Relaxed structures from a DFT study of the reaction O-H* + SiMe3(OEt) → O-SiMe3* + EtOH (first ligand exchange) on amorphous SiO2 with 4.1 OH per nm²

They can include metastable forms and reference structures, such as a clean host or a free molecule. Learned potentials proposed many of the starting structures, and made any amorphous part.

A slab (C3H20O60Si30), relaxed in r2SCAN+rVV10 with the first 34 atoms held:
113
Lattice="12.0481 0 0 -0.1842 12.0409 0 0 0 27.5" pbc="T T F"
H 6.495 8.504 6
H 1.397 2.37 6.221
H 5.891 4.253 6.189
H 11.44 11.547 6.236
O 0.269 11.59 6.618
O 0.771 2.226 6.933
O 8.161 3.645 7.092
H 10.634 4.226 7.212
Si 6.606 3.958 7.436
Si 6.571 8.685 7.449
Si 0.771 0.764 7.654
O 7.192 10.182 7.744
H 2.94 4.14 7.884
Si 9.444 3.98 8.027
O 5.941 2.668 8.148
O 7.549 7.546 8.092
O 5.076 8.57 8.086
O 2.237 0.405 8.21
O 6.488 5.182 8.481
O 9.145 0.083 8.704
O 11.695 0.874 8.784
O 9.067 5.368 8.81
O 3.884 10.753 8.875
O 9.703 2.679 8.951
Si 7.654 6.183 8.968
Si 7.948 10.878 9
Si 3.326 0.06 9.346
Si 10.2 1.178 9.301
Si 4.285 9.267 9.312
O 8.806 9.659 9.647
O 2.968 8.441 9.835
O 6.863 11.426 10.101
O 5.329 9.28 10.562
O 2.308 11.819 10.685
Si 3.012 4.292 9.331
O 2.997 5.888 9.47
O 4.471 1.165 9.661
Si 5.367 2.516 9.671
O 4.385 3.749 9.987
O 1.806 3.582 10.154
O 7.318 6.419 10.535
Si 2.848 7.023 10.578
O 6.53 2.626 10.813
O 10.356 1.095 10.902
Si 9.2 9.467 11.211
O 1.408 6.802 11.295
O 10.693 9.979 11.478
O 11.732 3.275 11.562
O 4.136 7.029 11.578
Si 1.301 3.31 11.672
O 9 7.956 11.713
Si 7.112 11.489 11.704
O 9.049 3.177 11.785
Si 10.457 2.357 11.921
Si 4.962 8.401 11.911
O 7.972 0.86 12.027
Si 7.613 2.432 12.011
Si 7.654 7.08 11.964
Si 2.012 0.283 12.141
O 8.188 10.361 12.101
O 1.951 1.915 12.223
O 0.335 11.783 12.365
O 6.409 7.999 12.491
O 1.698 4.577 12.637
O 5.874 11.326 12.731
Si 1.179 6.122 12.756
O 3.969 9.258 12.85
Si 11.442 10.556 12.786
O 7.935 6.045 13.166
O 0.265 9.307 13.325
O 2.766 11.623 13.268
O 10.735 1.808 13.409
O 11.717 6.149 13.36
O 7.141 2.745 13.527
O 1.973 7.159 13.74
O 10.369 11.181 13.855
Si 3.375 10.28 13.956
Si 1.183 8.457 14.361
Si 5.961 11.276 14.383
Si 10.311 0.655 14.452
H 8.006 10.373 14.452
Si 8.252 6.459 14.72
O 9.706 7.204 14.725
O 8.757 0.902 14.796
Si 7.408 1.836 14.875
Si 11.2 6.621 14.85
O 2.287 9.504 14.886
O 7.137 10.251 14.854
O 4.577 10.679 14.939
O 6.241 0.723 14.967
H 7.022 8.316 15.143
H 0.807 2.881 15.227
H 2.008 4.173 15.403
O 7.118 7.38 15.376
O 0.142 7.799 15.419
O 8.395 5.106 15.617
O 11.269 0.864 15.742
C 1.315 3.526 15.947
H 9.31 4.957 15.912
O 11.176 5.369 15.861
H 7.606 3.689 16.058
O 7.377 2.746 16.184
H 11.248 0.209 16.441
H 1.913 2.884 16.598
Si 0.101 4.517 16.938
H 10.365 2.83 17.25
H 1.668 6.363 17.461
C 10.955 3.475 17.905
C 0.971 5.744 18.029
H 10.267 4.099 18.481
H 0.264 6.408 18.53
H 11.481 2.829 18.61
H 1.545 5.224 18.8
